Relaxed point defects in CuCd2GaSe4 (I-42m)

Each is one defect in a periodic cell, named by the atoms that it adds and removes. Nearby atoms may have rearranged, and its site needn't be the most stable one. Unless it was free, the lattice is the bulk crystal's, which may come from another functional.

One Se vacancy (Cd16Cu8Ga8Se31), relaxed in r2SCAN+rVV10:
63
Lattice="-11.6026 0 0 0 -11.6026 0 17.4039 17.4039 11.7861" pbc="T T T"
Ga -8.732 -8.732 0.04
Ga -2.871 -8.719 0.036
Cu 0.044 -5.888 0.039
Ga -8.719 -2.871 0.036
Cu -5.888 0.044 0.039
Cu -0.01 -0.01 0.051
Se -4.363 -7.273 1.3
Se -7.273 -4.363 1.3
Se -1.464 -4.397 1.276
Se -4.397 -1.464 1.276
Se 1.351 -7.435 1.428
Se 1.477 -1.397 1.377
Se -7.435 1.351 1.428
Se -1.397 1.477 1.377
Cd 2.811 -5.816 2.88
Cd -0.02 -2.923 2.892
Cd -2.923 -0.02 2.892
Cd -5.816 2.811 2.88
Cd -2.853 -5.892 2.959
Cd -5.892 -2.853 2.959
Cd 2.405 0.328 3.32
Cd 0.328 2.405 3.32
Se -4.329 -4.329 4.536
Se -1.467 -1.467 4.539
Se 4.233 -1.295 4.517
Se -1.295 4.233 4.517
Se 4.429 4.429 4.491
Se 1.463 -4.333 4.574
Se -4.333 1.463 4.574
Ga 0.111 0.111 5.547
Ga 5.789 0.027 5.841
Ga 0.027 5.789 5.841
Cu -2.899 -2.899 5.88
Cu 2.931 -2.847 5.871
Cu -2.847 2.931 5.871
Ga 5.841 5.841 5.877
Cu 3.272 3.272 6.169
Se 10.234 1.424 7.068
Se 1.424 10.234 7.068
Se 4.344 1.45 7.205
Se 1.45 4.344 7.205
Se 7.266 4.348 7.174
Se 10.176 7.237 7.16
Se 4.348 7.266 7.174
Se 7.237 10.176 7.16
Cd 11.567 2.859 8.821
Cd 8.704 5.817 8.826
Cd 5.817 8.704 8.826
Cd 11.621 8.753 8.779
Cd 2.859 11.567 8.821
Cd 8.753 11.621 8.779
Cd 5.825 2.899 8.866
Cd 2.899 5.825 8.866
Se 4.348 4.348 10.498
Se 10.138 4.343 10.469
Se 7.234 7.234 10.478
Se 13.016 7.275 10.505
Se 4.343 10.138 10.469
Se 10.121 10.121 10.485
Se 7.275 13.016 10.505
Se 13.032 13.032 10.474
Cu 11.578 11.578 11.778
Ga 14.485 14.485 11.782
